Relaxed structures from a DFT study of a C dangling bond (backed by three C, a C on a Si site of the top layer) near the interface of SiO2 on the polar faces of 4H-SiC (model 4)

They can include metastable forms and reference structures, such as a clean host or a free molecule. Learned potentials proposed many of the starting structures, and made any amorphous part.

A reaction's end (C92H10O62Si118), relaxed in r2SCAN:
282
Lattice="11.0972 0 0 -0.4268 11.089 0 -0.2095 -0.4619 25.8273" pbc="T T T"
C 8.886 4.116 0.645
C 10.214 9.212 0.552
C 1.647 0.39 0.708
C 9.739 1.12 0.716
C 6.714 1.914 0.686
C 0.764 3.326 0.708
C 7.178 9.962 0.683
C 4.182 10.662 0.74
C 3.77 2.571 0.827
C 5.922 4.713 0.809
C 2.948 5.53 0.775
C -0.043 6.276 0.758
C 8.046 7.029 0.789
C 5.072 7.733 0.823
C 2.184 8.557 0.761
Si 6.317 0.149 1.255
Si 0.353 1.605 1.342
Si 8.452 2.368 1.297
Si 10.595 4.566 1.34
Si 1.681 6.784 1.302
Si 9.771 7.517 1.306
Si 0.806 9.744 1.307
Si 8.921 10.456 1.256
Si 3.35 0.838 1.373
Si 2.481 3.814 1.353
Si 7.629 5.301 1.371
Si 4.646 6.003 1.361
Si 6.772 8.236 1.38
Si 5.447 3.053 1.514
Si 3.843 8.968 1.512
C 6.351 0.126 3.195
C 0.365 1.596 3.232
C 8.472 2.346 3.211
C 10.604 4.555 3.234
C 1.663 6.787 3.217
C 9.766 7.521 3.215
C 0.797 9.722 3.212
C 8.913 10.459 3.181
C 3.356 0.843 3.263
C 5.478 3.057 3.348
C 2.491 3.81 3.253
C 7.626 5.291 3.261
C 4.657 6.015 3.263
C 6.777 8.254 3.264
C 3.811 8.983 3.346
Si 9.751 1.101 3.839
Si -0.052 6.288 3.845
Si 10.185 9.236 3.847
Si 7.204 9.983 3.845
Si 1.643 0.359 3.864
Si 6.781 1.83 3.884
Si 3.76 2.571 3.908
Si 0.784 3.322 3.867
Si 8.905 4.059 3.871
Si 5.926 4.796 3.909
Si 2.933 5.539 3.862
Si 8.063 7.022 3.871
Si 5.087 7.74 3.912
Si 2.077 8.495 3.88
Si 4.23 10.724 3.893
C 9.751 1.1 5.739
C 2.93 5.54 5.75
C -0.058 6.281 5.739
C 10.183 9.24 5.741
C 7.2 9.982 5.745
C 1.645 0.362 5.753
C 6.78 1.834 5.773
C 3.775 2.574 5.782
C 0.786 3.318 5.752
C 8.905 4.053 5.76
C 5.926 4.796 5.783
C 8.055 7.017 5.76
C 5.075 7.751 5.785
C 2.071 8.499 5.762
C 4.223 10.721 5.774
Si 8.055 0.607 6.402
Si 5.07 1.348 6.411
Si 2.065 2.091 6.393
Si 10.181 2.821 6.394
Si 7.205 3.561 6.408
Si 4.21 4.305 6.39
Si 1.219 5.044 6.373
Si 9.334 5.78 6.384
Si 6.348 6.52 6.408
Si 3.357 7.263 6.39
Si 0.363 8.005 6.383
Si 8.476 8.747 6.382
Si 5.5 9.484 6.404
Si 2.507 10.226 6.39
Si 10.606 10.964 6.38
C -0.063 -0.119 8.275
C 8.051 0.608 8.301
C 5.07 1.344 8.306
C 2.069 2.1 8.279
C 10.181 2.819 8.299
C 7.205 3.561 8.306
C 4.213 4.299 8.271
C 1.219 5.043 8.26
C 9.327 5.778 8.277
C 6.335 6.52 8.292
C 3.356 7.261 8.277
C 0.361 8.006 8.278
C 8.47 8.746 8.277
C 5.496 9.485 8.305
C 2.507 10.227 8.282
Si 1.652 0.378 8.892
Si 9.75 1.094 8.937
Si 6.775 1.839 8.941
Si 3.783 2.579 8.898
Si 0.789 3.331 8.915
Si 8.914 4.058 8.934
Si 5.913 4.789 8.912
Si 2.931 5.525 8.882
Si -0.06 6.268 8.887
Si 8.04 7.013 8.893
Si 5.058 7.759 8.92
Si 2.079 8.496 8.893
Si 10.176 9.249 8.894
Si 7.204 9.977 8.937
Si 4.21 10.708 8.939
C 2.933 5.511 10.749
C 1.656 0.389 10.762
C 9.741 1.091 10.844
C 6.773 1.841 10.839
C 3.785 2.572 10.77
C 0.787 3.338 10.812
C 8.917 4.063 10.84
C 5.905 4.783 10.796
C -0.056 6.267 10.761
C 8.032 7.012 10.763
C 5.053 7.761 10.815
C 2.077 8.491 10.77
C 10.179 9.254 10.773
C 7.203 9.979 10.841
C 4.207 10.703 10.848
Si 9.757 7.51 11.332
Si 3.359 0.876 11.438
Si 0.36 1.605 11.411
Si 5.464 3.057 11.446
Si 2.518 3.785 11.416
Si 7.607 5.286 11.419
Si 4.62 6.024 11.399
Si 1.662 6.746 11.358
Si 6.771 8.251 11.434
Si 0.805 9.75 11.356
Si 6.347 0.118 11.484
Si 8.477 2.344 11.49
Si 10.622 4.58 11.496
Si 3.756 8.972 11.482
Si 8.909 10.445 11.517
C 1.697 6.692 13.202
C 9.749 7.507 13.15
C 0.844 9.793 13.196
C 0.341 1.61 13.267
C 2.629 3.666 13.318
C 7.568 5.274 13.303
C 4.599 6.027 13.271
C 6.777 8.245 13.327
C 6.343 0.122 13.387
C 3.39 1.025 13.362
C 8.455 2.359 13.413
C 5.308 3.011 13.364
C 10.65 4.603 13.507
C 3.733 8.972 13.456
C 8.916 10.415 13.547
C 3.771 2.576 13.787
Si 8.098 7.015 13.827
Si 1.649 0.41 13.867
Si 5.813 4.773 13.9
Si 2.932 5.457 13.881
Si 0.001 6.476 13.943
Si 5.086 7.706 13.934
Si 1.9 8.423 13.931
Si 10.348 9.103 13.944
Si 9.767 1.112 14
Si 6.724 1.863 14.015
Si 0.86 3.278 13.966
Si 8.862 4.111 14.028
Si 4.183 10.75 13.974
Si 7.134 9.939 14.07
H 3.756 2.594 14.879
C 0.38 8.014 15.157
O 8.427 6.98 15.44
O 1.42 0.395 15.507
O 5.649 4.896 15.53
O 2.814 5.418 15.516
O 10.017 1.236 15.634
O 6.906 1.935 15.646
O 0.894 2.998 15.608
O 5.365 7.502 15.55
O 4.238 10.646 15.616
O 8.605 4.349 15.655
O 6.763 9.873 15.703
Si 0.438 1.526 16.172
H 0.383 8.075 16.238
Si 8.451 5.746 16.497
Si 5.604 6.204 16.511
Si 5.443 10.215 16.622
H 3.416 1.134 16.863
H 3.158 1.807 17.03
Si 2.892 5.498 17.126
Si 6.72 1.865 17.249
O 7.037 6.02 17.302
O 9.776 5.752 17.41
O 1.437 6.105 17.532
O 4.298 6.272 17.476
O 6.205 0.381 17.575
O 5.567 2.923 17.625
O 0.533 1.458 17.759
O 4.871 9.193 17.767
O 3.194 4.122 17.93
O 8.028 2.003 18.214
Si -0.028 6.221 18.239
O -0.349 7.779 18.576
Si 4.482 3.467 18.687
Si 0.235 0.89 19.235
O 10.491 10.397 19.161
Si 4.579 9.63 19.316
O 3.934 -0.252 19.45
O 3.786 2.312 19.532
O 0.046 5.254 19.557
Si -0.019 8.965 19.625
O 5.382 4.361 19.717
O 10.121 1.799 19.831
Si 8.5 1.975 19.782
O 1.583 9.026 19.763
O 5.958 10.014 20.007
O 1.597 0.967 20.109
Si 3.215 0.983 20.196
O 2.251 6.484 20.23
O 4.028 8.381 20.198
O 7.91 3.383 20.377
Si 2.527 8.036 20.628
O 7.964 0.766 20.737
Si 1.089 5.466 20.759
Si 6.438 3.897 20.871
O 8.252 9.271 20.934
O 10.58 8.492 21.094
Si 7.07 10.349 21.087
O 1.82 4.165 21.398
O 5.806 2.597 21.594
O 8.582 6.748 21.729
O 3.65 1.07 21.767
Si 9.155 8.261 21.799
O 6.553 5.132 21.904
O 0.4 6.183 22.038
O 2.145 8.221 22.209
Si 4.574 2.158 22.521
O 6.558 10.076 22.605
Si 7.502 6.108 22.762
Si 2.449 4.376 22.899
O 3.786 3.506 22.956
Si 1.395 7.029 23.034
O 2.622 5.957 23.3
O 6.645 7.38 23.383
O 9.187 8.568 23.405
Si 6.254 8.949 23.735
O 5.208 1.538 23.887
O 8.255 5.181 23.901
O 4.646 9.032 23.949
O 7.655 2.553 24.045
O 2.973 -0.347 24.142
O 1.01 1.437 24.107
O 10.123 3.244 24.092
O 1.467 3.938 24.08
O -0.019 10.066 24.073
O 0.333 7.472 24.177
Si 10.376 8.684 24.514
Si 8.658 3.729 24.581
Si 1.478 0.006 24.679
Si 0.478 2.848 24.69
Si 6.275 2.276 24.86
Si 3.471 9.624 24.875
O 7.045 9.47 25.055
O 5.744 3.836 25.217
O 2.458 8.326 25.199
H 9.535 0.668 25.444
H 2.775 5.078 25.512
H -0.256 5.797 25.491
H 7.797 6.567 25.526
H 3.627 2.121 25.56
H 4.805 7.277 25.558

A reaction's end (C92H10O62Si118), relaxed in r2SCAN:
282
Lattice="11.0972 0 0 -0.4268 11.089 0 -0.2095 -0.4619 25.8273" pbc="T T T"
C 8.886 4.117 0.644
C 10.214 9.212 0.552
C 1.647 0.39 0.707
C 9.739 1.12 0.715
C 6.714 1.915 0.685
C 0.763 3.327 0.708
C 7.177 9.962 0.681
C 4.182 10.662 0.739
C 3.77 2.571 0.826
C 5.922 4.713 0.809
C 2.948 5.531 0.775
C -0.043 6.276 0.758
C 8.047 7.029 0.788
C 5.072 7.733 0.822
C 2.184 8.557 0.761
Si 6.317 0.149 1.254
Si 0.352 1.605 1.341
Si 8.452 2.369 1.296
Si 10.595 4.566 1.339
Si 1.681 6.784 1.301
Si 9.77 7.517 1.306
Si 0.805 9.744 1.307
Si 8.921 10.456 1.255
Si 3.35 0.838 1.373
Si 2.48 3.814 1.353
Si 7.629 5.301 1.37
Si 4.646 6.003 1.36
Si 6.771 8.236 1.378
Si 5.446 3.054 1.514
Si 3.843 8.968 1.511
C 6.35 0.126 3.193
C 0.364 1.596 3.231
C 8.472 2.347 3.21
C 10.604 4.555 3.233
C 1.663 6.787 3.217
C 9.766 7.521 3.215
C 0.796 9.722 3.212
C 8.913 10.459 3.18
C 3.356 0.843 3.263
C 5.478 3.057 3.347
C 2.491 3.81 3.252
C 7.626 5.292 3.26
C 4.657 6.015 3.262
C 6.777 8.254 3.263
C 3.811 8.983 3.345
Si 9.751 1.101 3.838
Si -0.052 6.288 3.844
Si 10.185 9.236 3.846
Si 7.203 9.983 3.844
Si 1.643 0.359 3.863
Si 6.781 1.83 3.883
Si 3.76 2.571 3.908
Si 0.784 3.322 3.866
Si 8.905 4.059 3.87
Si 5.926 4.796 3.908
Si 2.933 5.539 3.862
Si 8.063 7.022 3.87
Si 5.087 7.74 3.912
Si 2.076 8.495 3.88
Si 4.23 10.724 3.892
C 9.751 1.1 5.739
C 2.93 5.54 5.749
C -0.058 6.281 5.739
C 10.182 9.24 5.74
C 7.2 9.982 5.745
C 1.645 0.362 5.752
C 6.779 1.835 5.772
C 3.775 2.574 5.781
C 0.785 3.318 5.752
C 8.905 4.053 5.759
C 5.925 4.796 5.783
C 8.055 7.017 5.759
C 5.074 7.751 5.784
C 2.071 8.499 5.762
C 4.223 10.721 5.773
Si 8.054 0.607 6.401
Si 5.07 1.349 6.411
Si 2.065 2.091 6.392
Si 10.18 2.821 6.393
Si 7.205 3.561 6.407
Si 4.21 4.304 6.389
Si 1.219 5.045 6.373
Si 9.333 5.78 6.383
Si 6.348 6.52 6.407
Si 3.357 7.263 6.389
Si 0.363 8.006 6.383
Si 8.476 8.747 6.381
Si 5.499 9.485 6.403
Si 2.507 10.226 6.389
Si 10.606 10.964 6.38
C -0.063 -0.119 8.275
C 8.05 0.607 8.3
C 5.07 1.344 8.305
C 2.069 2.1 8.278
C 10.18 2.819 8.299
C 7.205 3.561 8.306
C 4.213 4.299 8.27
C 1.219 5.043 8.259
C 9.327 5.778 8.276
C 6.334 6.52 8.292
C 3.356 7.261 8.277
C 0.36 8.006 8.277
C 8.47 8.746 8.277
C 5.496 9.485 8.305
C 2.507 10.227 8.281
Si 1.651 0.378 8.892
Si 9.749 1.094 8.936
Si 6.775 1.839 8.94
Si 3.783 2.579 8.898
Si 0.788 3.331 8.914
Si 8.913 4.058 8.933
Si 5.913 4.789 8.911
Si 2.931 5.525 8.881
Si -0.06 6.268 8.886
Si 8.04 7.013 8.893
Si 5.057 7.759 8.919
Si 2.078 8.496 8.892
Si 10.176 9.249 8.893
Si 7.204 9.977 8.936
Si 4.21 10.708 8.938
C 2.933 5.511 10.748
C 1.655 0.389 10.762
C 9.741 1.09 10.844
C 6.773 1.841 10.838
C 3.785 2.572 10.77
C 0.786 3.338 10.812
C 8.917 4.063 10.839
C 5.905 4.783 10.795
C -0.056 6.267 10.761
C 8.032 7.011 10.762
C 5.052 7.761 10.815
C 2.077 8.491 10.77
C 10.179 9.253 10.772
C 7.203 9.979 10.84
C 4.207 10.702 10.847
Si 9.756 7.51 11.332
Si 3.358 0.876 11.438
Si 0.36 1.605 11.411
Si 5.464 3.057 11.446
Si 2.518 3.785 11.415
Si 7.606 5.286 11.419
Si 4.62 6.024 11.398
Si 1.662 6.746 11.357
Si 6.771 8.25 11.433
Si 0.805 9.75 11.356
Si 6.347 0.118 11.484
Si 8.477 2.344 11.49
Si 10.622 4.58 11.496
Si 3.755 8.972 11.482
Si 8.909 10.444 11.516
C 1.697 6.692 13.201
C 9.749 7.507 13.15
C 0.843 9.793 13.196
C 0.341 1.609 13.267
C 2.629 3.666 13.317
C 7.568 5.274 13.303
C 4.599 6.027 13.271
C 6.777 8.244 13.326
C 6.343 0.121 13.386
C 3.39 1.025 13.363
C 8.454 2.359 13.412
C 5.308 3.011 13.364
C 10.649 4.602 13.507
C 3.733 8.972 13.457
C 8.916 10.414 13.547
C 3.771 2.576 13.787
Si 8.098 7.014 13.827
Si 1.648 0.409 13.868
Si 5.812 4.773 13.9
Si 2.932 5.457 13.881
Si 0.001 6.475 13.942
Si 5.087 7.706 13.934
Si 1.9 8.423 13.932
Si 10.347 9.102 13.944
Si 9.766 1.111 13.999
Si 6.724 1.862 14.014
Si 0.859 3.278 13.966
Si 8.861 4.111 14.027
Si 4.183 10.75 13.974
Si 7.133 9.938 14.069
H 3.755 2.595 14.879
C 0.38 8.013 15.157
O 8.427 6.978 15.44
O 1.419 0.394 15.508
O 5.648 4.895 15.53
O 2.814 5.419 15.515
O 10.016 1.236 15.634
O 6.906 1.933 15.646
O 0.893 2.997 15.608
O 5.366 7.501 15.551
O 4.24 10.651 15.618
O 8.604 4.348 15.654
O 6.762 9.869 15.701
Si 0.436 1.526 16.174
H 0.382 8.073 16.239
Si 8.45 5.744 16.497
Si 5.603 6.203 16.511
Si 5.444 10.214 16.622
H 3.413 1.143 16.855
H 3.15 1.807 17.046
Si 2.892 5.496 17.125
Si 6.723 1.861 17.249
O 7.037 6.018 17.302
O 9.777 5.748 17.409
O 1.438 6.102 17.533
O 4.298 6.271 17.477
O 6.215 0.375 17.577
O 5.564 2.913 17.627
O 0.529 1.459 17.761
O 4.865 9.192 17.763
O 3.195 4.118 17.927
O 8.031 2.009 18.212
Si -0.028 6.217 18.239
O -0.35 7.775 18.576
Si 4.481 3.463 18.687
Si 0.234 0.886 19.236
O 10.492 10.393 19.158
Si 4.582 9.624 19.316
O 3.945 -0.251 19.459
O 3.782 2.314 19.537
O 0.046 5.249 19.557
Si -0.017 8.962 19.624
O 5.384 4.36 19.713
O 10.118 1.79 19.836
Si 8.498 1.975 19.782
O 1.585 9.024 19.758
O 5.971 9.987 20
O 1.598 0.959 20.108
Si 3.216 0.982 20.199
O 2.249 6.481 20.229
O 4.027 8.376 20.196
O 7.911 3.384 20.379
Si 2.527 8.033 20.626
O 7.947 0.768 20.73
Si 1.088 5.463 20.759
Si 6.438 3.898 20.869
O 8.268 9.286 20.94
O -0.511 8.488 21.095
Si 7.07 10.347 21.084
O 1.821 4.163 21.399
O 5.805 2.599 21.593
O 8.578 6.754 21.725
O 3.647 1.072 21.772
Si 9.16 8.263 21.8
O 6.553 5.135 21.9
O 0.399 6.179 22.038
O 2.145 8.219 22.206
Si 4.574 2.159 22.522
O 6.554 10.073 22.6
Si 7.501 6.11 22.759
Si 2.45 4.376 22.899
O 3.788 3.509 22.956
Si 1.395 7.028 23.033
O 2.622 5.957 23.299
O 6.644 7.38 23.382
O 9.189 8.565 23.407
Si 6.252 8.949 23.734
O 5.209 1.539 23.887
O 8.256 5.182 23.897
O 4.644 9.032 23.948
O 7.655 2.554 24.044
O 2.973 -0.346 24.142
O 1.007 1.436 24.106
O 10.123 3.246 24.091
O 1.47 3.936 24.08
O -0.018 10.064 24.073
O 0.335 7.471 24.176
Si 10.377 8.683 24.515
Si 8.658 3.731 24.579
Si 1.477 0.006 24.678
Si 0.478 2.848 24.689
Si 6.275 2.277 24.86
Si 3.47 9.624 24.874
O 7.043 9.472 25.052
O 5.743 3.837 25.216
O 2.458 8.327 25.199
H 9.535 0.669 25.443
H 2.775 5.078 25.512
H -0.257 5.797 25.49
H 7.798 6.567 25.524
H 3.627 2.121 25.56
H 4.803 7.277 25.557

A reaction's end (C92H10O62Si118), relaxed in HSE06:
282
Lattice="11.0972 0 0 -0.4268 11.089 0 -0.2095 -0.4619 25.8273" pbc="T T T"
C 10.215 9.21 0.565
C 1.645 0.391 0.729
C 9.737 1.122 0.732
C 6.71 1.917 0.701
C 0.762 3.328 0.725
C 8.884 4.121 0.662
C 7.175 9.96 0.68
C 3.769 2.572 0.846
C 5.922 4.713 0.82
C 2.946 5.532 0.794
C -0.041 6.28 0.777
C 8.046 7.029 0.807
C 5.069 7.734 0.842
C 2.186 8.561 0.774
C 4.181 10.662 0.761
Si 6.317 0.149 1.267
Si 8.45 2.371 1.31
Si 1.682 6.789 1.322
Si 9.77 7.519 1.324
Si 0.805 9.743 1.324
Si 8.919 10.455 1.265
Si 3.349 0.838 1.393
Si 0.35 1.606 1.358
Si 2.479 3.815 1.371
Si 10.594 4.569 1.355
Si 7.626 5.302 1.391
Si 4.646 6.002 1.377
Si 6.771 8.238 1.394
Si 5.445 3.055 1.532
Si 3.842 8.968 1.532
C 6.351 0.126 3.203
C 0.364 1.596 3.245
C 8.471 2.348 3.221
C 10.603 4.556 3.246
C 1.664 6.789 3.232
C 9.765 7.522 3.228
C 0.795 9.723 3.225
C 8.912 10.458 3.188
C 3.355 0.844 3.278
C 2.49 3.81 3.267
C 7.625 5.292 3.276
C 4.657 6.014 3.276
C 6.777 8.255 3.276
C 5.478 3.058 3.363
C 3.81 8.984 3.363
Si 9.75 1.101 3.846
Si 1.642 0.359 3.874
Si 6.781 1.83 3.893
Si 3.759 2.571 3.919
Si 0.783 3.322 3.877
Si 8.904 4.059 3.881
Si 5.926 4.796 3.921
Si 2.933 5.54 3.872
Si -0.052 6.289 3.855
Si 8.062 7.023 3.88
Si 5.087 7.74 3.922
Si 2.076 8.497 3.893
Si 10.184 9.237 3.856
Si 7.203 9.984 3.854
Si 4.231 10.725 3.902
C 9.751 1.1 5.744
C -0.058 6.281 5.746
C 10.182 9.24 5.747
C 1.645 0.362 5.76
C 6.78 1.834 5.779
C 3.775 2.574 5.79
C 0.785 3.318 5.759
C 8.905 4.053 5.767
C 5.926 4.796 5.792
C 2.93 5.54 5.757
C 8.055 7.017 5.766
C 5.075 7.751 5.793
C 2.071 8.499 5.771
C 7.2 9.982 5.751
C 4.224 10.721 5.781
Si 8.055 0.606 6.406
Si 5.071 1.349 6.416
Si 2.065 2.092 6.397
Si 10.181 2.82 6.398
Si 7.205 3.56 6.413
Si 4.21 4.304 6.394
Si 1.219 5.044 6.377
Si 9.334 5.78 6.387
Si 6.348 6.52 6.412
Si 3.358 7.263 6.394
Si 0.362 8.006 6.387
Si 8.476 8.747 6.385
Si 5.5 9.485 6.409
Si 2.508 10.226 6.394
Si 10.605 10.964 6.384
C -0.062 -0.118 8.275
C 8.051 0.607 8.302
C 5.072 1.343 8.307
C 2.07 2.1 8.28
C 10.181 2.818 8.3
C 7.206 3.56 8.308
C 4.214 4.298 8.271
C 1.22 5.042 8.259
C 9.327 5.777 8.277
C 6.334 6.519 8.293
C 3.357 7.26 8.278
C 0.361 8.006 8.278
C 8.47 8.745 8.277
C 5.497 9.484 8.307
C 2.509 10.227 8.282
Si 1.653 0.378 8.888
Si 9.75 1.093 8.936
Si 6.776 1.839 8.94
Si 3.784 2.578 8.895
Si 0.789 3.331 8.913
Si 8.915 4.057 8.932
Si 5.914 4.788 8.91
Si 2.932 5.524 8.877
Si -0.059 6.267 8.882
Si 8.04 7.013 8.889
Si 5.058 7.759 8.918
Si 2.079 8.496 8.889
Si 10.176 9.249 8.89
Si 7.205 9.977 8.935
Si 4.211 10.708 8.938
C 2.935 5.508 10.742
C 1.657 0.39 10.756
C 9.741 1.089 10.841
C 6.775 1.84 10.835
C 3.787 2.571 10.764
C 0.788 3.338 10.807
C 8.919 4.062 10.835
C 5.906 4.781 10.791
C -0.054 6.265 10.753
C 8.032 7.011 10.755
C 5.053 7.761 10.81
C 2.079 8.49 10.763
C 10.179 9.254 10.765
C 7.205 9.979 10.836
C 4.208 10.701 10.844
Si 1.664 6.744 11.345
Si 9.758 7.509 11.317
Si 0.806 9.75 11.344
Si 3.361 0.876 11.431
Si 0.361 1.604 11.401
Si 5.465 3.055 11.44
Si 2.52 3.783 11.408
Si 7.609 5.285 11.41
Si 4.621 6.023 11.389
Si 6.772 8.25 11.425
Si 6.348 0.117 11.478
Si 8.478 2.344 11.484
Si 10.624 4.58 11.491
Si 3.756 8.971 11.476
Si 8.91 10.443 11.513
C 9.751 7.506 13.131
C 1.701 6.687 13.186
C 0.847 9.796 13.179
C 0.342 1.609 13.254
C 2.637 3.656 13.308
C 7.569 5.273 13.29
C 4.6 6.026 13.258
C 6.778 8.243 13.314
C 6.345 0.121 13.378
C 3.395 1.032 13.351
C 8.457 2.359 13.404
C 5.302 3.007 13.355
C 3.73 8.97 13.445
C 10.655 4.606 13.493
C 8.919 10.409 13.534
C 3.773 2.573 13.769
Si 8.101 7.013 13.809
Si 1.652 0.412 13.85
Si 5.814 4.772 13.883
Si 2.934 5.451 13.868
Si 0.004 6.477 13.919
Si 5.087 7.705 13.917
Si 1.899 8.421 13.909
Si 10.352 9.101 13.922
Si 9.77 1.108 13.983
Si 6.725 1.863 14.005
Si 0.862 3.275 13.95
Si 8.867 4.114 14.012
Si 4.184 10.748 13.96
Si 7.134 9.936 14.058
H 3.756 2.589 14.859
C 0.383 8.012 15.128
O 8.442 6.981 15.418
O 1.423 0.395 15.488
O 5.656 4.899 15.51
O 2.816 5.415 15.501
O 5.368 7.502 15.531
O 10.02 1.225 15.615
O 6.912 1.934 15.635
O 0.887 2.991 15.589
O 8.619 4.359 15.637
O 4.24 10.64 15.601
O 6.758 9.865 15.687
Si 0.437 1.519 16.152
H 0.386 8.073 16.209
Si 8.462 5.753 16.478
Si 5.611 6.206 16.487
Si 5.442 10.209 16.608
H 3.408 1.163 16.823
H 3.156 1.837 16.999
Si 2.903 5.494 17.108
Si 6.727 1.854 17.236
O 7.046 6.028 17.274
O 9.784 5.759 17.395
O 4.306 6.272 17.45
O 1.448 6.094 17.523
O 6.215 0.371 17.555
O 5.572 2.907 17.615
O 0.526 1.447 17.739
O 4.864 9.203 17.762
O 3.216 4.123 17.912
O 8.023 1.991 18.213
Si -0.018 6.22 18.225
O -0.332 7.778 18.559
Si 4.495 3.461 18.674
O 10.504 10.391 19.147
Si 0.239 0.884 19.218
Si 4.577 9.631 19.313
O 3.94 -0.248 19.467
O 3.791 2.315 19.52
O 0.05 5.26 19.546
Si -0.016 8.96 19.615
O 5.402 4.352 19.699
O 10.117 1.777 19.818
Si 8.498 1.96 19.778
O 1.582 9.019 19.767
O 5.957 10 20.009
O 1.601 0.973 20.089
Si 3.217 0.994 20.194
O 2.25 6.48 20.235
O 4.022 8.379 20.187
O 7.916 3.37 20.373
Si 2.527 8.031 20.626
O 7.955 0.758 20.736
Si 1.081 5.47 20.756
Si 6.449 3.898 20.861
O 8.247 9.276 20.951
O 10.567 8.491 21.077
Si 7.059 10.344 21.095
O 1.796 4.168 21.405
O 5.809 2.611 21.594
O 8.581 6.757 21.745
O 3.646 1.099 21.765
Si 9.155 8.267 21.806
O 6.567 5.139 21.885
O 0.388 6.191 22.027
O 2.146 8.213 22.205
Si 4.575 2.182 22.518
O 6.54 10.067 22.61
Si 7.497 6.111 22.765
O 3.789 3.534 22.934
Si 2.436 4.375 22.898
Si 1.383 7.028 23.024
O 2.595 5.952 23.305
O 6.637 7.38 23.386
O 9.2 8.575 23.409
Si 6.243 8.945 23.745
O 5.202 1.574 23.891
O 8.238 5.181 23.91
O 4.639 9.031 23.975
O 0.98 1.425 24.133
O 7.655 2.557 24.072
O 10.122 3.265 24.113
O 1.482 3.909 24.088
O -0.011 10.06 24.094
O 2.971 -0.345 24.169
O 0.335 7.47 24.176
Si 10.381 8.681 24.524
Si 8.653 3.738 24.597
Si 1.474 0.005 24.703
Si 0.472 2.846 24.706
Si 6.27 2.288 24.877
Si 3.465 9.623 24.9
O 7.032 9.456 25.067
O 5.746 3.842 25.247
O 2.452 8.332 25.232
H 9.537 0.673 25.461
H 2.77 5.078 25.532
H -0.253 5.806 25.51
H 7.8 6.56 25.545
H 3.629 2.119 25.582
H 4.797 7.281 25.579
